Relaxed structures: C2/c Ta6S(001) on Pnma NiSi(111)

3 cells of Ta6S(001) on 3 of NiSi(111), with [1-10] along [10-1]; the film is strained by +3.7% and −1.7% in the plane and −0.5% along its normal. The learned potential PET-MAD placed the film on the substrate, for up to three pairs of terminations. DFT then relaxed up to 6 Å on each side of the interface, with the rest of the substrate held and the rest of the film rigid, and the same atoms of each slab alone.

The interface (60 Ni, 12 S, 60 Si and 72 Ta atoms), relaxed in r2SCAN+rVV10:
204
Lattice="4.2806 6.2264 0 -14.0121 6.2264 0 0 0 38.4" pbc="T T F"
Ni -4.497 3.507 6.911
Ni 1.601 3.507 6.911
Ni -6.314 9.733 6.911
Ni -11.343 7.321 7.308
Ni -5.246 7.321 7.308
Ni 0.852 7.321 7.308
Si -1.274 1.474 7.671
Si -9.189 7.7 7.671
Si -3.091 7.7 7.671
Si -8.956 4.412 8.025
Si -2.858 4.412 8.025
Si -11.433 5.252 7.971
Si -5.335 5.252 7.971
Si 0.762 5.252 7.971
Ni -13.59 6.112 8.039
Ni -7.493 6.112 8.039
Ni -1.395 6.112 8.039
Si -10.773 10.638 8.025
Ni -6.799 3.598 8.327
Ni -0.702 3.598 8.327
Ni -8.616 9.825 8.327
Si 1.026 2.068 8.463
Si -6.889 8.295 8.463
Si -0.791 8.295 8.463
Ni -2.786 2.448 9.264
Ni -10.7 8.675 9.264
Ni -4.603 8.675 9.264
Ni -9.802 6.184 9.392
Ni -3.705 6.184 9.392
Ni 2.393 6.184 9.392
Si -13.675 6.51 10.229
Si -7.578 6.51 10.229
Si -1.48 6.51 10.229
Ni -5.837 5.004 10.368
Ni 0.26 5.004 10.368
Ni -7.654 11.231 10.368
Si -7.235 3.248 10.564
Si -1.138 3.248 10.564
Si -3.593 4.221 10.557
Si 2.504 4.22 10.557
Si -9.052 9.474 10.564
Si -5.41 10.447 10.557
Ni -5.003 2.46 10.737
Ni 1.095 2.46 10.737
Ni -6.82 8.687 10.737
Si -11.204 7.143 10.927
Si -5.106 7.142 10.927
Si 0.991 7.143 10.927
Ni -1.069 1.246 11.683
Ni -8.983 7.473 11.683
Ni -2.886 7.473 11.683
Ni -8.005 4.987 11.951
Ni -1.907 4.987 11.951
Ni -9.822 11.213 11.951
Si -11.86 5.287 12.656
Si -5.763 5.287 12.656
Si 0.335 5.287 12.656
Ni -4.054 3.76 12.867
Ni 2.044 3.76 12.867
Ni -5.871 9.986 12.867
Si 0.635 1.997 13.011
Si -7.279 8.223 13.011
Si -1.182 8.223 13.011
Si -1.805 3 13.07
Si -9.72 9.226 13.07
Si -3.622 9.226 13.07
Ni -11.129 7.463 13.213
Ni -5.031 7.463 13.213
Ni 1.067 7.463 13.213
Si -9.415 5.948 13.402
Si 2.762 5.933 13.419
Si -3.331 5.94 13.456
Ni -1.097 6.212 14.148
Ni -13.29 6.199 14.169
Ni -7.143 6.242 14.151
Ni -6.188 3.754 14.388
Ni -0.101 3.753 14.435
Ni -8.009 9.972 14.459
Si 2.183 4.083 15.129
Si -5.731 10.396 15.09
Si -3.999 4.137 15.227
Ni -2.294 2.529 15.268
Ni -4.022 8.787 15.346
Ni -10.113 8.779 15.393
Si -0.098 1.726 15.48
Si -11.541 7.002 15.458
Si 0.57 6.97 15.542
Si -1.784 7.989 15.549
Ni -9.347 6.25 15.632
Si -5.494 7.011 15.632
Si -7.889 7.929 15.583
Ni 2.81 6.229 15.703
Si -7.589 4.726 15.839
Ni -3.251 6.272 15.758
Si -1.537 4.701 15.969
Si -9.46 10.944 16.082
Ni 1.55 2.574 16.642
Ni 0.71 4.985 16.651
Ni -6.16 8.968 16.723
Ni -7.192 11.29 16.694
Ni -4.32 2.532 16.791
Ni -5.237 5.115 16.979
Si -2.016 2.519 17.525
Si -3.973 8.446 17.641
Si -8.199 9.339 17.631
Ni -0.269 1.171 17.811
Ni -1.957 7.254 17.784
Si 2.471 5.606 17.931
Si -11.944 7.007 17.886
Ni -8.845 7.238 17.907
Ni -10.447 9.299 17.888
Si -7.371 5.41 18.043
Si -5.879 3.278 18.188
Ni -1.45 4.813 18.222
Si 0.307 3.302 18.385
Si -3.747 6.095 18.478
Si -6.374 10.495 18.743
Ta -6.157 7.639 18.941
Ta -9.187 11.451 18.91
Ta -3.469 3.519 19.206
Si 0.276 5.734 19.303
Ni -7.708 3.56 19.461
Si -10.527 7.75 19.595
Ta -1.971 1.012 20.056
Ta 2.331 3.987 20.078
Ta -5.55 5.126 20.131
Ta -0.976 7.943 20.146
Ta -8.631 5.972 20.206
Ta -8.414 9.139 20.211
Ta 0.902 1.432 20.683
Ta -0.712 3.561 20.833
Ta -2.359 5.55 20.843
Ta -3.965 7.612 20.908
Ta -11.468 5.585 20.981
Ta -5.593 9.632 21.061
Ta 0.584 6.031 21.946
Ta -9.993 11.375 21.918
Ta -3.537 3.015 22.012
Ta -6.814 7.156 21.987
Ta -7.059 3.889 22.057
Ta -10.263 8.123 22.087
Ta 1.403 3.357 22.814
Ta -1.176 1.578 22.877
Ta -4.465 5.713 22.947
Ta -1.791 7.443 22.893
Ta -9.341 5.396 22.952
Ta -7.693 9.893 23.008
Ta -1.435 4.594 23.583
Ta -12.258 6.763 23.576
Ta -4.696 8.691 23.643
S -5.282 3.447 23.686
S 2.282 5.514 23.654
S -8.513 7.603 23.704
S 0.22 2.351 24.73
Ta -6.907 5.325 24.793
S -3.022 6.475 24.751
Ta 0.618 7.4 24.793
Ta -10.151 9.476 24.793
S -6.252 10.614 24.803
Ta -3.856 4.226 25.43
Ta 3.669 6.301 25.43
Ta -7.1 8.377 25.43
Ta 1.024 4.545 25.533
Ta -9.744 6.62 25.533
Ta -2.22 8.696 25.533
Ta -1.522 2.79 26.462
Ta -1.311 5.937 26.548
Ta -4.766 6.941 26.462
Ta -12.08 8.012 26.548
Ta -4.555 10.088 26.548
Ta -8.01 11.092 26.462
Ta -4.389 2.304 27.401
Ta -5.952 4.424 27.425
Ta -7.633 6.455 27.401
Ta 1.572 6.499 27.425
Ta -9.196 8.575 27.425
Ta -10.877 10.606 27.401
Ta 0.229 0.621 28.363
Ta 0.243 3.912 28.419
Ta -3.015 4.771 28.363
Ta -10.525 5.987 28.419
Ta -3.001 8.063 28.419
Ta -6.259 8.922 28.363
Ta -2.335 2.243 29.375
Ta -8 4.537 29.396
Ta -5.578 6.394 29.375
Ta -0.476 6.613 29.396
Ta -11.244 8.688 29.396
Ta -8.822 10.544 29.375
Ta -5.254 3.344 29.956
Ta 2.271 5.419 29.956
Ta -8.498 7.495 29.956
S -0.14 2.037 30.415
S -3.384 6.188 30.415
S -6.627 10.339 30.415
Ta -1.108 4.455 30.797
Ta -11.877 6.531 30.797
Ta -4.352 8.606 30.797
S -3.749 1.858 31.383
S -6.993 6.009 31.383
S -10.237 10.16 31.383
Ta 1.454 3.347 31.548
Ta -9.314 5.422 31.548
Ta -1.789 7.498 31.548

The strained slab of C2/c Ta6S(001) alone (12 S and 72 Ta atoms), relaxed in r2SCAN+rVV10:
84
Lattice="4.2806 6.2264 0 -14.0121 6.2264 0 0 0 25.6" pbc="T T F"
Ta -3.054 3.456 6.655
Ta -6.298 7.606 6.655
Ta -9.542 11.757 6.656
Ta 2.502 3.871 7.528
Ta -8.267 5.948 7.528
Ta -0.742 8.024 7.528
Ta -2.004 1.004 7.585
Ta -5.247 5.154 7.585
Ta -8.49 9.305 7.585
Ta 0.869 1.423 8.224
Ta -0.724 3.546 8.249
Ta -11.492 5.622 8.249
Ta -2.374 5.574 8.224
Ta -3.967 7.697 8.249
Ta -5.618 9.725 8.224
Ta -6.974 4.039 9.287
Ta 0.55 6.115 9.288
Ta -10.218 8.189 9.288
Ta -3.53 3.073 9.404
Ta -6.773 7.223 9.404
Ta -10.017 11.374 9.404
Ta 1.415 3.366 10.165
Ta -9.353 5.442 10.165
Ta -1.829 7.518 10.165
Ta -1.21 1.619 10.332
Ta -4.454 5.77 10.332
Ta -7.697 9.92 10.332
Ta -1.445 4.671 10.938
Ta -12.213 6.746 10.938
Ta -4.689 8.821 10.938
S -5.329 3.476 11.041
S 2.196 5.551 11.041
S -8.572 7.627 11.041
S 0.306 2.299 12.115
S -2.938 6.45 12.115
S -6.182 10.601 12.115
Ta -6.889 5.279 12.15
Ta 0.636 7.355 12.15
Ta -10.132 9.43 12.15
Ta -3.838 4.18 12.787
Ta 3.687 6.256 12.787
Ta -7.081 8.331 12.787
Ta 1.042 4.499 12.89
Ta -9.726 6.575 12.89
Ta -2.202 8.65 12.89
Ta -1.504 2.744 13.819
Ta -4.747 6.895 13.819
Ta -7.991 11.046 13.819
Ta -1.293 5.891 13.905
Ta -12.061 7.966 13.905
Ta -4.537 10.042 13.905
Ta -4.371 2.258 14.758
Ta -5.934 4.378 14.783
Ta -7.614 6.409 14.758
Ta 1.59 6.454 14.783
Ta -9.178 8.529 14.783
Ta -10.858 10.56 14.758
Ta 0.247 0.575 15.72
Ta -2.997 4.726 15.72
Ta -6.24 8.877 15.72
Ta 0.262 3.866 15.776
Ta -10.507 5.942 15.776
Ta -2.982 8.017 15.776
Ta -2.316 2.197 16.733
Ta -5.56 6.348 16.733
Ta -8.804 10.499 16.733
Ta -7.982 4.492 16.753
Ta -0.457 6.567 16.753
Ta -11.226 8.643 16.753
Ta -5.236 3.298 17.314
Ta 2.289 5.374 17.314
Ta -8.479 7.449 17.314
S -0.121 1.992 17.772
S -3.365 6.142 17.772
S -6.609 10.293 17.772
Ta -1.09 4.41 18.154
Ta -11.858 6.485 18.154
Ta -4.334 8.56 18.154
S -3.731 1.812 18.74
S -6.975 5.963 18.74
S -10.219 10.114 18.74
Ta 1.473 3.301 18.905
Ta -9.296 5.377 18.905
Ta -1.771 7.452 18.905

The interface (60 Ni, 12 S, 60 Si and 72 Ta atoms), relaxed in r2SCAN+rVV10:
204
Lattice="4.2806 6.2264 0 -14.0121 6.2264 0 0 0 38.4" pbc="T T F"
Si -3.016 2.707 7.094
Si -10.931 8.934 7.094
Si -4.833 8.934 7.094
Ni -1.384 1.145 7.286
Si -10.892 5.717 7.262
Si -4.794 5.717 7.262
Si 1.303 5.717 7.262
Si -13.231 6.461 7.274
Si -7.133 6.461 7.274
Si -1.036 6.461 7.274
Ni -9.298 7.371 7.286
Ni -3.2 7.371 7.286
Ni -8.671 4.868 7.535
Ni -2.573 4.868 7.535
Ni -10.488 11.094 7.535
Si -6.825 3.432 7.665
Si -0.727 3.432 7.665
Si -8.642 9.659 7.665
Ni -4.67 3.71 8.402
Ni 1.428 3.71 8.402
Ni -6.487 9.936 8.402
Ni -11.625 7.452 8.722
Ni -5.527 7.452 8.722
Ni 0.571 7.452 8.722
Si -1.451 1.576 9.466
Si -9.366 7.802 9.466
Si -3.268 7.802 9.466
Ni -13.772 6.249 9.634
Ni -7.674 6.249 9.634
Ni -1.576 6.249 9.634
Si -9.07 4.47 9.781
Si -2.973 4.47 9.781
Si -11.515 5.456 9.816
Si -5.417 5.456 9.816
Si 0.68 5.456 9.816
Si -10.887 10.696 9.781
Ni -6.819 3.718 10.032
Ni -0.721 3.718 10.032
Ni -8.636 9.944 10.032
Si 0.983 2.192 10.179
Si -6.931 8.418 10.179
Si -0.833 8.418 10.179
Ni -2.88 2.489 10.952
Ni -10.795 8.715 10.952
Ni -4.697 8.715 10.952
Ni -9.827 6.234 11.187
Ni -3.729 6.234 11.187
Ni 2.368 6.234 11.187
Si -13.677 6.536 11.914
Si -7.58 6.536 11.914
Si -1.482 6.536 11.914
Ni -5.871 5.009 12.125
Ni 0.227 5.009 12.125
Ni -7.688 11.235 12.125
Si -7.279 3.246 12.268
Si -1.182 3.246 12.268
Si -3.622 4.249 12.328
Si 2.475 4.249 12.328
Si -9.096 9.472 12.268
Si -5.439 10.476 12.328
Ni -5.031 2.486 12.471
Ni 1.067 2.486 12.471
Ni -6.848 8.712 12.471
Si -11.237 7.185 12.682
Si -5.139 7.185 12.682
Si 0.959 7.185 12.682
Ni -1.057 1.284 13.394
Ni -8.966 7.483 13.448
Ni -2.796 7.548 13.443
Ni -8.027 4.973 13.687
Ni -1.886 5.003 13.669
Ni -9.83 11.252 13.684
Si -5.751 5.258 14.304
Si 0.388 5.379 14.366
Si -11.92 5.37 14.522
Ni -5.889 10.043 14.598
Ni 2.086 3.804 14.662
Ni -3.965 3.876 14.703
Si -7.219 8.287 14.717
Si 0.636 2.042 14.802
Ni -4.871 7.435 14.796
Si -1.141 8.401 14.828
Si -9.684 9.261 14.817
Si -1.834 3.041 14.859
Ni 1.096 7.496 14.909
Ni -11.157 7.526 14.968
Si -9.459 5.974 15.228
Si 2.8 5.99 15.167
Si -3.7 9.336 15.228
Si -3.052 6.095 15.268
Ni -7.227 6.305 15.662
Ni -0.94 6.427 15.915
Ni -0.084 3.962 16.051
Ni -6.119 3.979 16.221
Ni -13.234 6.408 16.184
Ni -7.987 10.001 16.225
Si -5.013 5.968 16.581
Ni -5.741 8.263 16.744
Si -5.798 10.472 16.941
Si -0.703 2.032 17.022
Ni -10.07 8.863 17.029
Ni -3.058 2.502 17.107
Si 2.053 4.015 17.098
Si -8.005 7.891 17.207
Si -1.173 8.414 17.345
Ni 2.492 6.364 17.367
Ni -9.354 6.19 17.541
Si 0.272 5.736 17.749
Si -11.42 7.282 17.724
Si -9.663 10.962 17.671
Si -1.713 4.236 17.757
Ni -3.737 9.55 17.759
Ni -6.727 6.137 18.034
Ni -2.173 6.466 18.047
Ni -11.615 5.181 18.372
Ni 0.305 3.467 18.467
Si -4.251 7.494 18.493
Ta -4.045 4.69 18.637
Ta 0.263 0.683 18.991
Ni -0.118 7.448 19.147
Ta -6.599 8.937 19.053
Ni -11.273 9.104 19.223
Si -8.017 4.969 19.425
Ta -2.088 2.255 19.705
Ta -6 3.24 19.798
Ta 1.983 5.351 19.803
Ta -8.911 7.449 19.811
Ta -8.942 10.512 20.116
Ta -5.775 6.413 20.264
Ta -1.037 4.956 20.4
Ta -2.781 6.846 20.642
Ta 0.597 2.814 20.829
Ta -10.276 4.858 20.793
Ta -11.758 6.978 20.802
Ta -4.385 8.979 20.811
Ta -3.964 4.35 21.628
Ta 0.239 7.481 21.623
Ta 3.615 6.503 21.766
Ta -7.194 8.537 21.848
Ta -10.671 9.564 21.9
Ta -7.436 5.262 22.009
Ta 0.989 4.825 22.626
Ta -1.587 3.02 22.655
Ta -9.741 6.792 22.731
Ta -2.155 8.785 22.676
Ta -4.803 7.052 22.838
Ta -8.085 11.268 22.83
Ta -1.79 5.976 23.311
S -5.549 4.724 23.494
S 1.827 6.991 23.459
Ta -12.596 8.155 23.46
S -8.919 8.986 23.521
Ta -5.083 10.122 23.482
S -0.144 3.734 24.544
Ta -4.027 2.543 24.62
S -10.887 5.771 24.614
Ta -7.271 6.694 24.62
S -3.351 7.836 24.594
Ta -10.515 10.845 24.62
Ta -0.976 1.444 25.257
Ta -4.22 5.595 25.257
Ta -7.464 9.746 25.257
Ta -6.865 3.838 25.36
Ta 0.66 5.913 25.36
Ta -10.108 7.989 25.36
Ta -1.886 4.159 26.289
Ta -12.654 6.234 26.289
Ta -5.13 8.31 26.289
Ta 1.568 3.154 26.375
Ta -9.2 5.23 26.375
Ta -1.675 7.305 26.375
Ta -4.753 3.673 27.228
Ta 2.771 5.748 27.228
Ta -7.997 7.824 27.228
Ta -3.073 1.642 27.253
Ta -6.317 5.793 27.253
Ta -9.56 9.944 27.253
Ta -0.135 1.989 28.19
Ta -0.121 5.281 28.246
Ta -3.379 6.14 28.19
Ta -10.889 7.356 28.246
Ta -3.365 9.432 28.246
Ta -6.623 10.291 28.19
Ta -2.699 3.611 29.203
Ta 2.404 3.831 29.223
Ta -8.364 5.906 29.223
Ta -5.943 7.762 29.203
Ta -0.84 7.982 29.223
Ta -9.186 11.913 29.203
Ta -5.618 4.713 29.783
Ta 1.907 6.788 29.783
Ta -8.862 8.864 29.783
S -0.504 3.406 30.242
S -11.272 5.481 30.242
S -3.748 7.557 30.242
Ta -1.472 5.824 30.624
Ta -12.241 7.899 30.624
Ta -4.716 9.975 30.624
S -4.113 3.227 31.21
S 3.411 5.302 31.21
S -7.357 7.378 31.21
Ta 1.09 4.716 31.375
Ta -9.678 6.791 31.375
Ta -2.154 8.867 31.375

The interface (60 Ni, 12 S, 60 Si and 72 Ta atoms), relaxed in r2SCAN+rVV10:
204
Lattice="4.2806 6.2264 0 -14.0121 6.2264 0 0 0 38.4" pbc="T T F"
Ni -11.272 7.168 7.059
Ni -5.175 7.168 7.059
Ni 0.923 7.168 7.059
Si -1.191 1.406 7.348
Si -9.106 7.633 7.348
Si -3.008 7.633 7.348
Si -11.307 5.046 7.535
Si -5.209 5.046 7.535
Si 0.888 5.046 7.535
Si -8.976 4.424 7.677
Si -2.879 4.424 7.677
Ni -13.497 6.068 7.668
Ni -7.399 6.068 7.668
Ni -1.302 6.068 7.668
Si -10.793 10.65 7.677
Ni -6.794 3.553 7.93
Ni -0.696 3.553 7.93
Ni -8.611 9.779 7.93
Si 1.106 2.139 8.005
Si -6.808 8.365 8.005
Si -0.711 8.365 8.005
Ni -2.784 2.45 8.866
Ni -10.699 8.677 8.866
Ni -4.601 8.677 8.866
Ni -9.773 6.186 9.076
Ni -3.675 6.186 9.076
Ni 2.422 6.186 9.076
Si -13.656 6.534 9.827
Si -7.558 6.534 9.827
Si -1.461 6.534 9.827
Ni -5.838 5 9.973
Ni 0.259 5 9.973
Ni -7.655 11.226 9.973
Si -7.236 3.247 10.185
Si -1.139 3.247 10.185
Si -3.595 4.207 10.189
Si 2.502 4.207 10.189
Si -9.053 9.473 10.185
Si -5.412 10.433 10.189
Ni -5.005 2.459 10.357
Ni 1.093 2.459 10.357
Ni -6.822 8.685 10.357
Si -11.21 7.145 10.547
Si -5.112 7.145 10.547
Si 0.985 7.145 10.547
Ni -1.063 1.245 11.301
Ni -8.978 7.471 11.301
Ni -2.88 7.471 11.301
Ni -8.003 4.991 11.564
Ni -1.905 4.991 11.564
Ni -9.82 11.217 11.564
Si -11.86 5.287 12.271
Si -5.763 5.287 12.271
Si 0.335 5.287 12.271
Ni -4.054 3.76 12.483
Ni 2.044 3.76 12.483
Ni -5.871 9.986 12.483
Si 0.635 1.997 12.626
Si -7.279 8.223 12.626
Si -1.182 8.223 12.626
Si -1.805 3 12.685
Si -9.72 9.226 12.685
Si -3.622 9.226 12.685
Ni -11.129 7.463 12.828
Ni -5.031 7.463 12.828
Ni 1.067 7.463 12.828
Si -9.42 5.936 13.04
Si -3.322 5.936 13.04
Si 2.776 5.936 13.04
Ni -7.181 6.223 13.75
Ni -1.056 6.221 13.782
Ni -13.273 6.258 13.768
Ni -6.189 3.748 14.022
Ni -0.097 3.77 14.043
Ni -8.034 10.008 14.032
Si -3.936 4.027 14.762
Si 2.164 4.138 14.776
Ni -4.111 8.721 14.831
Si -5.797 10.301 14.77
Ni -10.149 8.754 14.938
Ni -2.213 2.573 15.061
Si -5.447 6.89 15.098
Si -7.884 7.99 15.115
Si -1.827 7.959 15.131
Si 0.011 1.829 15.239
Si -11.591 6.977 15.204
Si 0.671 6.999 15.188
Ni -9.329 6.243 15.302
Ni -3.205 6.158 15.326
Ni 2.923 6.274 15.394
Si -7.606 4.709 15.505
Si -1.398 4.722 15.646
Si -9.392 10.944 15.599
Ni -5.372 4.929 16.26
Ni -7.149 11.185 16.316
Ni 1.801 2.639 16.442
Ni 0.803 5.071 16.375
Ni -4.44 2.492 16.469
Ni -6.115 8.646 16.463
Si -3.88 9.003 16.976
Ni -13.23 6.827 17.067
Si -10.002 8.852 17.225
Ni -8.216 7.427 17.328
Ni -2.195 7.369 17.345
Si -2.447 3.05 17.508
Si -3.616 5.393 17.627
Si -9.62 5.773 17.616
Si -6.086 6.692 17.662
Ni -7.474 4.94 17.779
Si 2.913 6.676 17.789
Ni -1.244 5.16 17.877
Si -7.643 9.457 17.878
Ni -9.526 10.963 17.881
Si 0.133 6.938 17.958
Si 2.066 4.147 18.088
Si -6.395 3.064 18.514
Ni -5.159 9.913 18.544
Ta -0.166 2.918 18.645
Si -11.737 7.855 18.587
Ni -4.276 3.19 18.859
Ta -4.042 7.45 19.123
Ta -11.541 5.262 19.169
Ni 2.847 5.323 19.639
Ta -5.721 5.303 19.847
Ta -2.547 1.547 19.861
Ta -2.612 4.733 20.007
Ta -9.313 9.492 19.977
Ta 0.382 0.613 20.1
Ta -6.414 8.675 20.146
Ta 0.223 5.271 20.515
Ta -1.407 7.392 20.484
Ta -9.024 5.229 20.689
Ta 1.784 3.171 20.806
Ta -3.252 9.351 20.863
Ta -10.705 7.182 20.959
Ta -0.996 2.756 21.778
Ta -4.412 3.583 21.757
Ta -4.223 6.717 21.834
Ta -7.602 10.866 21.875
Ta 2.976 5.751 22.027
Ta -7.871 7.646 22.093
Ta 0.619 7.192 22.626
Ta -6.808 4.975 22.713
Ta -1.877 5.408 22.71
Ta -10.138 9.194 22.797
Ta -5.259 9.482 22.824
Ta -12.777 7.477 22.899
Ta 1 4.36 23.428
Ta -2.174 8.388 23.425
S -2.775 3.126 23.51
S -5.948 7.164 23.543
Ta -9.736 6.262 23.552
S -9.261 11.384 23.579
S -8.078 4.075 24.6
S -0.512 6.169 24.593
Ta -1.172 0.831 24.662
Ta -4.416 4.981 24.662
S -11.282 8.193 24.669
Ta -7.66 9.132 24.662
Ta -1.365 3.882 25.299
Ta -12.133 5.958 25.299
Ta -4.609 8.033 25.299
Ta -4.01 2.126 25.401
Ta -7.254 6.277 25.401
Ta -10.497 10.428 25.401
Ta 0.969 2.447 26.33
Ta -9.8 4.522 26.33
Ta -2.275 6.598 26.33
Ta -6.345 3.518 26.416
Ta 1.179 5.593 26.416
Ta -9.589 7.668 26.416
Ta -1.898 1.96 27.27
Ta -3.462 4.08 27.294
Ta -5.142 6.111 27.27
Ta 4.063 6.156 27.294
Ta -6.705 8.231 27.294
Ta -8.386 10.262 27.27
Ta -0.524 4.428 28.232
Ta -11.293 6.503 28.232
Ta -3.768 8.579 28.232
Ta -8.034 5.644 28.287
Ta -0.51 7.719 28.287
Ta -11.278 9.795 28.287
Ta 0.156 1.899 29.244
Ta -3.088 6.05 29.244
Ta -6.331 10.201 29.244
Ta -5.51 4.194 29.265
Ta 2.015 6.269 29.265
Ta -8.753 8.345 29.265
Ta -2.763 3 29.825
Ta -6.007 7.151 29.825
Ta -9.251 11.302 29.825
S -8.417 3.769 30.284
S -0.893 5.845 30.284
S -11.661 7.92 30.284
Ta 1.383 4.112 30.665
Ta -9.386 6.187 30.665
Ta -1.861 8.263 30.665
S -1.259 1.514 31.251
S -4.502 5.665 31.251
S -7.746 9.816 31.251
Ta -6.823 5.079 31.416
Ta 0.701 7.154 31.416
Ta -10.067 9.23 31.416
